Relaxed structures from a DFT study of Sn on Ga's site at the threading edge (a-type) dislocation in GaN (P63mc)

They can include metastable forms and reference structures, such as a clean host or a free molecule. Learned potentials proposed many of the starting structures, and made any amorphous part.

The defect in the dipole's cell (Ga339N340Sn, net moment 1 μB), relaxed in r2SCAN:
680
Lattice="27.1054 0 -0.0001 1.511 27.6512 -0.0001 0 0 10.3674" pbc="T T T"
Ga 9.425 1.949 -0.001
Ga 4.123 4.739 0
Ga 7.866 4.754 0.001
Ga 17.974 9.806 0.003
Ga 21.074 9.774 0.002
Ga 14.91 9.941 0.002
Ga 24.165 9.854 0.002
Ga 27.194 10.05 0.001
Ga 11.895 10.128 0.002
Ga 19.518 12.544 0.004
Ga 22.579 12.568 0.003
Ga 16.494 12.691 0.003
Ga 25.587 12.769 0.001
Ga 13.499 12.892 0.002
Ga 1.443 13.059 -0.001
Ga 10.525 13.12 0.002
Ga 4.45 13.265 -0.001
Ga 7.513 13.284 0
Ga 21.038 15.258 0.002
Ga 18.049 15.419 0.004
Ga 24.017 15.471 0.001
Ga 15.074 15.658 0.004
Ga 26.979 15.769 0
Ga 12.076 15.858 0.005
Ga 2.894 15.973 0.002
Ga 9.043 16.011 0.004
Ga 5.967 16.054 0.002
Ga 19.646 18.087 0.002
Ga 22.415 18.117 0.002
Ga 16.724 18.407 0.01
Ga 25.329 18.479 0.003
Ga 13.692 18.598 0.007
Ga 1.271 18.683 0.003
Ga 10.617 18.743 0.005
Ga 4.376 18.794 0.003
Ga 7.503 18.813 0.003
Ga 23.226 21.137 -0.001
Ga 15.555 21.28 0.006
Ga 12.326 21.444 0.002
Ga 9.111 21.54 0.001
Ga 5.891 21.557 0
Ga 14.121 24.077 0.001
Ga 10.797 24.228 0
Ga 7.503 24.286 -0.001
Ga 15.931 26.668 0.001
Ga 12.546 26.841 0
N 17.977 9.815 1.947
N 21.077 9.781 1.946
N 24.17 9.862 1.945
N 14.905 9.952 1.949
N 11.877 10.142 1.947
N 27.211 10.059 1.943
N 3.035 10.379 1.924
N 8.942 10.417 1.925
N 5.988 10.65 1.901
N 19.524 12.56 1.939
N 22.572 12.584 1.938
N 16.501 12.701 1.944
N 25.579 12.78 1.94
N 13.505 12.909 1.947
N 1.435 13.069 1.937
N 10.53 13.132 1.94
N 4.437 13.293 1.93
N 7.525 13.313 1.931
N 21.036 15.293 1.923
N 18.042 15.423 1.936
N 24.018 15.48 1.933
N 15.075 15.672 1.947
N 26.973 15.783 1.941
N 12.082 15.873 1.946
N 2.885 15.989 1.94
N 9.054 16.028 1.943
N 5.968 16.067 1.941
N 19.57 18.094 1.915
N 22.481 18.143 1.915
N 16.673 18.415 1.947
N 25.368 18.495 1.938
N 13.672 18.611 1.949
N 1.287 18.693 1.943
N 4.382 18.8 1.946
N 7.506 18.819 1.947
N 10.614 18.753 1.948
N 18.523 21.067 1.907
N 23.487 21.172 1.93
N 26.595 21.341 1.947
N 21.343 23.738 1.909
N 17.332 23.927 1.932
N 19.527 1.533 1.962
N 16.193 1.586 1.964
N 22.877 1.595 1.961
N 26.263 1.738 1.962
N 12.81 1.754 1.963
N 2.566 1.917 1.966
N 9.418 1.93 1.967
N 5.995 2.092 1.973
N 17.883 4.279 1.958
N 21.168 4.268 1.958
N 24.481 4.346 1.959
N 14.587 4.37 1.961
N 0.737 4.503 1.962
N 11.24 4.538 1.964
N 4.17 4.712 1.971
N 7.817 4.729 1.972
N 19.525 7.01 1.954
N 22.735 7.034 1.953
N 16.323 7.073 1.955
N 13.121 7.211 1.956
N 25.958 7.151 1.954
N 2.095 7.366 1.952
N 9.891 7.413 1.954
N 5.212 7.798 1.951
N 6.78 7.808 1.952
N 15.456 21.289 1.958
N 12.295 21.445 1.955
N 2.685 21.484 1.951
N 9.104 21.537 1.954
N 5.897 21.551 1.953
N 24.646 23.919 1.96
N 14.08 24.069 1.961
N 27.987 24.09 1.957
N 4.207 24.228 1.959
N 10.787 24.215 1.96
N 7.502 24.272 1.96
N 19.356 26.446 1.971
N 22.762 26.506 1.966
N 15.917 26.659 1.965
N 26.166 26.655 1.961
N 2.454 26.823 1.962
N 12.542 26.822 1.964
N 5.834 26.973 1.965
N 9.175 26.973 1.966
Ga 19.899 19.909 2.5
Ga 22.135 19.977 2.494
Sn 19.201 22.979 2.542
Ga 17.855 0.668 2.586
Ga 21.215 0.7 2.589
Ga 14.463 0.841 2.592
Ga 24.6 0.838 2.59
Ga 0.896 1.008 2.592
Ga 11.079 1.009 2.593
Ga 4.31 1.176 2.59
Ga 7.678 1.177 2.591
Ga 16.219 3.436 2.59
Ga 19.522 3.382 2.59
Ga 22.84 3.436 2.59
Ga 12.878 3.593 2.592
Ga 26.193 3.575 2.591
Ga 2.487 3.757 2.596
Ga 9.497 3.772 2.596
Ga 5.995 3.971 2.597
Ga 17.909 6.122 2.592
Ga 21.136 6.11 2.592
Ga 14.687 6.215 2.592
Ga 24.378 6.184 2.591
Ga 0.532 6.338 2.591
Ga 11.448 6.378 2.591
Ga 3.819 6.535 2.592
Ga 8.174 6.554 2.594
Ga 19.52 8.848 2.595
Ga 16.402 8.914 2.596
Ga 22.65 8.871 2.595
Ga 25.758 8.986 2.596
Ga 13.323 9.054 2.597
Ga 1.7 9.191 2.597
Ga 10.29 9.245 2.598
Ga 4.61 9.554 2.59
Ga 7.377 9.569 2.59
Ga 17.978 11.646 2.596
Ga 21.057 11.609 2.595
Ga 24.131 11.693 2.595
Ga 14.943 11.794 2.596
Ga 27.15 11.9 2.593
Ga 11.943 11.992 2.595
Ga 3.006 12.198 2.592
Ga 8.97 12.238 2.593
Ga 5.986 12.405 2.592
Ga 19.511 14.376 2.594
Ga 22.574 14.399 2.592
Ga 16.495 14.532 2.595
Ga 25.579 14.612 2.591
Ga 13.517 14.755 2.595
Ga 1.437 14.898 2.592
Ga 10.524 14.963 2.595
Ga 4.445 15.097 2.595
Ga 7.503 15.116 2.595
Ga 21.04 17.087 2.58
Ga 18.05 17.238 2.593
Ga 24.01 17.298 2.587
Ga 15.112 17.514 2.597
Ga 26.939 17.617 2.592
Ga 12.103 17.71 2.596
Ga 2.862 17.811 2.594
Ga 5.949 17.887 2.594
Ga 9.045 17.851 2.595
Ga 16.928 20.229 2.602
Ga 25.096 20.309 2.585
Ga 13.828 20.441 2.591
Ga 1.126 20.516 2.586
Ga 4.309 20.626 2.589
Ga 7.498 20.647 2.591
Ga 10.676 20.582 2.592
Ga 23.027 22.957 2.586
Ga 15.675 23.115 2.594
Ga 26.364 23.161 2.584
Ga 2.578 23.313 2.587
Ga 12.398 23.278 2.591
Ga 5.865 23.385 2.589
Ga 9.132 23.371 2.59
Ga 21.1 25.577 2.58
Ga 17.565 25.739 2.587
Ga 24.506 25.747 2.585
Ga 14.188 25.902 2.59
Ga 27.902 25.92 2.588
Ga 4.174 26.067 2.589
Ga 7.504 26.114 2.59
Ga 10.828 26.056 2.591
N 17.913 6.126 4.545
N 21.13 6.115 4.545
N 14.711 6.215 4.545
N 24.351 6.187 4.544
N 0.449 6.329 4.54
N 11.534 6.364 4.542
N 3.561 6.493 4.521
N 8.437 6.511 4.522
N 19.516 8.843 4.539
N 16.403 8.904 4.54
N 22.644 8.865 4.538
N 13.341 9.039 4.538
N 25.742 8.973 4.536
N 1.661 9.171 4.532
N 10.332 9.221 4.534
N 4.538 9.539 4.502
N 7.452 9.554 4.503
N 17.968 11.63 4.535
N 21.056 11.596 4.534
N 24.139 11.676 4.533
N 14.936 11.778 4.538
N 27.156 11.885 4.533
N 11.94 11.973 4.538
N 3.002 12.193 4.523
N 8.976 12.232 4.525
N 5.987 12.37 4.513
N 19.498 14.349 4.525
N 22.587 14.372 4.524
N 16.49 14.522 4.534
N 25.588 14.6 4.529
N 13.511 14.74 4.54
N 1.443 14.889 4.531
N 10.518 14.953 4.535
N 4.451 15.081 4.529
N 7.497 15.1 4.53
N 21.038 17.014 4.496
N 18.078 17.241 4.522
N 23.988 17.293 4.517
N 15.137 17.509 4.543
N 26.922 17.61 4.534
N 12.111 17.701 4.542
N 2.856 17.803 4.536
N 9.043 17.843 4.539
N 5.946 17.882 4.537
N 20.234 19.854 4.546
N 21.807 19.875 4.542
N 24.944 20.304 4.541
N 28.184 20.518 4.545
N 4.295 20.631 4.545
N 10.693 20.584 4.548
N 7.498 20.651 4.546
N 17.849 0.692 4.554
N 21.206 0.707 4.557
N 14.469 0.853 4.556
N 24.595 0.86 4.554
N 0.893 1.035 4.556
N 11.082 1.03 4.558
N 4.315 1.208 4.561
N 7.674 1.206 4.562
N 19.522 3.396 4.551
N 22.835 3.45 4.551
N 16.219 3.452 4.552
N 12.888 3.604 4.553
N 26.182 3.592 4.552
N 2.473 3.77 4.56
N 9.512 3.782 4.561
N 5.996 4.03 4.573
N 17.114 20.242 4.557
N 13.888 20.442 4.551
N 22.896 22.961 4.567
N 15.758 23.123 4.566
N 26.32 23.17 4.553
N 2.565 23.329 4.551
N 12.423 23.288 4.556
N 5.863 23.399 4.551
N 9.137 23.383 4.552
N 21.049 25.578 4.562
N 17.596 25.733 4.557
N 24.487 25.762 4.553
N 14.198 25.918 4.556
N 27.894 25.943 4.553
N 4.175 26.093 4.555
N 7.505 26.134 4.555
N 10.828 26.077 4.557
N 19.193 22.927 4.687
Ga 4.884 7.716 5.086
Ga 7.11 7.73 5.088
Ga 16.191 1.61 5.181
Ga 19.525 1.553 5.18
Ga 22.87 1.611 5.182
Ga 12.817 1.771 5.183
Ga 26.256 1.761 5.182
Ga 2.559 1.94 5.182
Ga 9.425 1.948 5.183
Ga 5.996 2.124 5.18
Ga 17.884 4.291 5.18
Ga 21.165 4.282 5.18
Ga 14.594 4.383 5.179
Ga 24.471 4.36 5.179
Ga 0.715 4.515 5.177
Ga 11.262 4.545 5.178
Ga 4.123 4.739 5.184
Ga 7.866 4.754 5.185
Ga 19.523 7.014 5.182
Ga 22.721 7.038 5.181
Ga 16.335 7.074 5.182
Ga 13.167 7.208 5.179
Ga 25.913 7.151 5.179
Ga 1.947 7.357 5.18
Ga 10.042 7.4 5.18
Ga 17.973 9.806 5.186
Ga 21.074 9.774 5.186
Ga 14.91 9.941 5.186
Ga 24.165 9.854 5.186
Ga 27.194 10.05 5.185
Ga 11.895 10.127 5.186
Ga 3.012 10.377 5.179
Ga 8.968 10.414 5.18
Ga 5.989 10.574 5.168
Ga 19.518 12.543 5.188
Ga 22.579 12.567 5.187
Ga 16.494 12.69 5.187
Ga 25.587 12.769 5.184
Ga 13.498 12.892 5.186
Ga 1.443 13.059 5.183
Ga 10.524 13.12 5.186
Ga 4.45 13.265 5.183
Ga 7.513 13.284 5.184
Ga 21.037 15.257 5.187
Ga 18.049 15.418 5.188
Ga 24.017 15.471 5.184
Ga 15.073 15.657 5.189
Ga 26.979 15.769 5.184
Ga 12.075 15.858 5.189
Ga 2.894 15.973 5.186
Ga 9.043 16.011 5.188
Ga 5.966 16.054 5.186
Ga 19.644 18.086 5.186
Ga 22.413 18.117 5.182
Ga 16.723 18.405 5.196
Ga 25.328 18.479 5.188
Ga 13.691 18.598 5.192
Ga 1.271 18.683 5.187
Ga 10.617 18.743 5.19
Ga 4.376 18.794 5.186
Ga 7.503 18.813 5.187
Ga 18.831 21.082 5.225
Ga 23.221 21.135 5.179
Ga 15.555 21.279 5.19
Ga 26.508 21.333 5.18
Ga 12.326 21.444 5.187
Ga 2.658 21.488 5.182
Ga 9.111 21.54 5.186
Ga 5.89 21.557 5.184
Ga 21.074 23.71 5.218
Ga 17.491 23.901 5.221
Ga 24.574 23.921 5.187
Ga 14.123 24.078 5.189
Ga 27.962 24.104 5.183
Ga 4.201 24.245 5.183
Ga 10.798 24.228 5.185
Ga 7.503 24.286 5.184
Ga 19.349 26.486 5.174
Ga 22.74 26.503 5.179
Ga 15.931 26.664 5.184
Ga 26.154 26.674 5.182
Ga 2.45 26.847 5.183
Ga 12.547 26.841 5.184
Ga 5.836 26.997 5.182
Ga 9.173 26.994 5.183
N 19.525 1.53 7.145
N 16.193 1.585 7.147
N 22.867 1.582 7.146
N 12.815 1.748 7.148
N 26.259 1.734 7.146
N 2.564 1.916 7.149
N 17.883 4.277 7.142
N 21.167 4.266 7.142
N 24.478 4.341 7.143
N 14.587 4.37 7.144
N 0.735 4.501 7.146
N 11.242 4.536 7.148
N 19.525 7.009 7.137
N 22.734 7.033 7.137
N 16.323 7.073 7.139
N 25.957 7.149 7.138
N 13.121 7.211 7.14
N 2.094 7.365 7.136
N 9.892 7.412 7.138
N 5.212 7.798 7.135
N 6.78 7.807 7.136
N 17.977 9.815 7.131
N 21.077 9.78 7.13
N 24.17 9.862 7.129
N 14.905 9.952 7.133
N 11.877 10.142 7.13
N 27.211 10.058 7.127
N 3.035 10.379 7.108
N 8.942 10.417 7.109
N 5.988 10.65 7.085
N 19.524 12.56 7.123
N 22.572 12.584 7.121
N 16.501 12.702 7.128
N 25.58 12.779 7.123
N 13.507 12.911 7.131
N 1.435 13.069 7.121
N 10.531 13.133 7.124
N 4.437 13.293 7.114
N 7.525 13.313 7.115
N 21.035 15.293 7.107
N 18.043 15.426 7.12
N 24.02 15.476 7.116
N 15.078 15.679 7.132
N 26.973 15.784 7.125
N 12.084 15.876 7.13
N 2.885 15.99 7.124
N 9.055 16.029 7.126
N 5.968 16.068 7.125
N 19.569 18.105 7.099
N 22.484 18.131 7.095
N 16.684 18.43 7.131
N 25.365 18.497 7.123
N 13.677 18.615 7.134
N 1.286 18.695 7.127
N 4.382 18.801 7.129
N 7.507 18.819 7.131
N 10.617 18.754 7.132
N 18.574 21.14 7.148
N 23.473 21.168 7.107
N 15.475 21.292 7.137
N 26.587 21.341 7.13
N 12.305 21.445 7.139
N 2.682 21.484 7.135
N 9.108 21.537 7.138
N 5.897 21.551 7.137
N 24.584 23.907 7.147
N 14.119 24.063 7.147
N 27.97 24.086 7.142
N 4.203 24.227 7.143
N 10.799 24.212 7.145
N 7.505 24.271 7.144
N 19.351 26.457 7.146
N 22.731 26.468 7.148
N 15.933 26.639 7.147
N 26.154 26.644 7.146
N 2.45 26.82 7.146
N 12.548 26.817 7.148
N 5.833 26.972 7.149
N 9.177 26.971 7.15
N 9.42 1.927 7.151
N 5.995 2.091 7.157
N 4.17 4.711 7.155
N 7.818 4.728 7.156
N 21.054 23.643 7.182
N 17.491 23.885 7.177
Ga 19.913 19.925 7.692
Ga 22.141 19.958 7.677
Ga 17.853 0.671 7.772
Ga 21.202 0.679 7.771
Ga 14.469 0.829 7.774
Ga 24.595 0.831 7.774
Ga 0.894 1.006 7.776
Ga 11.082 1.006 7.777
Ga 4.31 1.175 7.774
Ga 7.679 1.175 7.774
Ga 16.219 3.436 7.774
Ga 19.523 3.38 7.774
Ga 22.836 3.429 7.774
Ga 12.881 3.589 7.775
Ga 26.191 3.571 7.775
Ga 2.486 3.756 7.779
Ga 9.498 3.771 7.78
Ga 5.996 3.97 7.78
Ga 17.909 6.121 7.776
Ga 21.136 6.108 7.775
Ga 14.686 6.215 7.775
Ga 24.376 6.181 7.775
Ga 0.531 6.337 7.774
Ga 11.449 6.377 7.775
Ga 3.819 6.535 7.776
Ga 8.175 6.554 7.777
Ga 19.52 8.848 7.779
Ga 16.402 8.914 7.78
Ga 22.65 8.87 7.779
Ga 25.758 8.985 7.779
Ga 13.323 9.054 7.78
Ga 1.7 9.19 7.78
Ga 10.29 9.245 7.781
Ga 4.61 9.554 7.774
Ga 7.377 9.569 7.774
Ga 17.978 11.647 7.78
Ga 21.057 11.609 7.779
Ga 24.131 11.693 7.778
Ga 14.943 11.795 7.78
Ga 27.15 11.899 7.776
Ga 11.943 11.993 7.778
Ga 3.006 12.199 7.776
Ga 8.971 12.238 7.777
Ga 5.986 12.406 7.776
Ga 19.51 14.376 7.778
Ga 22.574 14.4 7.776
Ga 16.496 14.534 7.779
Ga 25.58 14.61 7.775
Ga 13.519 14.759 7.779
Ga 1.437 14.899 7.776
Ga 10.525 14.964 7.778
Ga 4.445 15.097 7.778
Ga 7.504 15.117 7.779
Ga 21.037 17.09 7.762
Ga 18.053 17.243 7.776
Ga 24.012 17.294 7.772
Ga 15.121 17.523 7.781
Ga 26.938 17.619 7.776
Ga 12.107 17.712 7.779
Ga 2.861 17.812 7.777
Ga 5.95 17.888 7.777
Ga 9.047 17.852 7.779
Ga 16.961 20.252 7.78
Ga 25.089 20.312 7.769
Ga 13.843 20.447 7.775
Ga 1.122 20.518 7.77
Ga 4.308 20.627 7.773
Ga 7.5 20.648 7.775
Ga 10.682 20.584 7.775
Ga 19.154 22.912 7.783
Ga 22.942 22.931 7.762
Ga 15.736 23.112 7.771
Ga 26.337 23.158 7.765
Ga 2.571 23.312 7.77
Ga 12.419 23.277 7.773
Ga 5.865 23.384 7.773
Ga 9.138 23.371 7.774
Ga 21.044 25.557 7.764
Ga 17.594 25.727 7.774
Ga 24.489 25.737 7.771
Ga 14.198 25.897 7.775
Ga 27.896 25.917 7.772
Ga 4.172 26.066 7.773
Ga 7.505 26.113 7.774
Ga 10.832 26.054 7.774
N 17.85 0.694 9.741
N 21.208 0.71 9.737
N 14.468 0.855 9.737
N 24.595 0.861 9.736
N 0.893 1.035 9.739
N 11.082 1.03 9.741
N 4.315 1.208 9.745
N 7.674 1.206 9.745
N 19.522 3.397 9.735
N 16.219 3.452 9.735
N 22.835 3.451 9.734
N 12.888 3.605 9.736
N 26.183 3.592 9.735
N 2.473 3.77 9.743
N 9.512 3.782 9.744
N 17.913 6.126 9.729
N 21.13 6.116 9.729
N 14.711 6.215 9.728
N 24.351 6.188 9.727
N 0.45 6.329 9.724
N 11.533 6.364 9.725
N 3.561 6.493 9.705
N 8.437 6.511 9.706
N 19.516 8.843 9.723
N 16.403 8.904 9.723
N 22.644 8.865 9.722
N 13.341 9.039 9.722
N 25.742 8.973 9.719
N 1.661 9.171 9.715
N 10.332 9.221 9.718
N 4.538 9.539 9.686
N 7.452 9.554 9.686
N 17.968 11.63 9.719
N 21.056 11.596 9.718
N 24.139 11.676 9.716
N 14.937 11.779 9.721
N 27.156 11.885 9.717
N 11.94 11.973 9.721
N 3.002 12.193 9.707
N 8.976 12.232 9.709
N 5.987 12.37 9.696
N 19.498 14.349 9.709
N 22.588 14.372 9.707
N 16.49 14.523 9.718
N 25.588 14.6 9.713
N 13.512 14.74 9.723
N 1.443 14.889 9.715
N 10.518 14.953 9.719
N 4.451 15.081 9.712
N 7.497 15.1 9.713
N 21.04 17.014 9.68
N 18.079 17.243 9.706
N 23.989 17.293 9.701
N 15.139 17.509 9.725
N 26.923 17.61 9.718
N 12.111 17.701 9.726
N 2.857 17.803 9.72
N 9.043 17.843 9.723
N 5.947 17.882 9.721
N 20.245 19.852 9.734
N 21.816 19.875 9.731
N 17.108 20.242 9.731
N 24.945 20.304 9.726
N 13.888 20.443 9.735
N 28.185 20.518 9.728
N 4.295 20.631 9.728
N 10.693 20.584 9.731
N 7.498 20.651 9.729
N 22.911 22.955 9.719
N 15.751 23.119 9.733
N 26.322 23.17 9.732
N 2.566 23.329 9.733
N 12.423 23.289 9.736
N 5.863 23.399 9.734
N 9.137 23.383 9.735
N 21.05 25.6 9.734
N 17.598 25.751 9.739
N 24.486 25.763 9.738
N 14.2 25.919 9.741
N 27.895 25.944 9.737
N 4.175 26.093 9.738
N 7.505 26.134 9.738
N 10.828 26.077 9.74
N 5.996 4.03 9.756
N 19.207 22.944 9.768
Ga 4.884 7.716 10.27
Ga 7.11 7.73 10.271
Ga 18.83 21.096 10.343
Ga 21.122 23.725 10.337
Ga 17.481 23.906 10.342
Ga 16.191 1.61 10.364
Ga 19.526 1.554 10.363
Ga 22.871 1.613 10.364
Ga 12.816 1.772 10.366
Ga 26.256 1.762 10.365
Ga 2.559 1.94 10.366
Ga 5.996 2.124 10.364
Ga 17.884 4.292 10.364
Ga 21.165 4.283 10.364
Ga 14.593 4.384 10.363
Ga 24.471 4.361 10.363
Ga 0.715 4.515 10.361
Ga 11.262 4.546 10.361
Ga 19.523 7.014 10.366
Ga 22.721 7.038 10.365
Ga 16.335 7.074 10.365
Ga 13.167 7.208 10.363
Ga 25.913 7.152 10.363
Ga 1.947 7.357 10.363
Ga 10.042 7.401 10.364
Ga 3.012 10.377 10.363
Ga 8.968 10.414 10.364
Ga 5.989 10.574 10.352
Ga 26.51 21.334 10.365
Ga 2.658 21.488 10.366
Ga 24.581 23.922 10.364
Ga 27.965 24.105 10.364
Ga 4.202 24.245 10.365
Ga 19.351 26.487 10.365
Ga 22.742 26.511 10.364
Ga 26.156 26.675 10.366
Ga 2.451 26.848 10.366
Ga 5.836 26.997 10.366
Ga 9.173 26.994 10.366
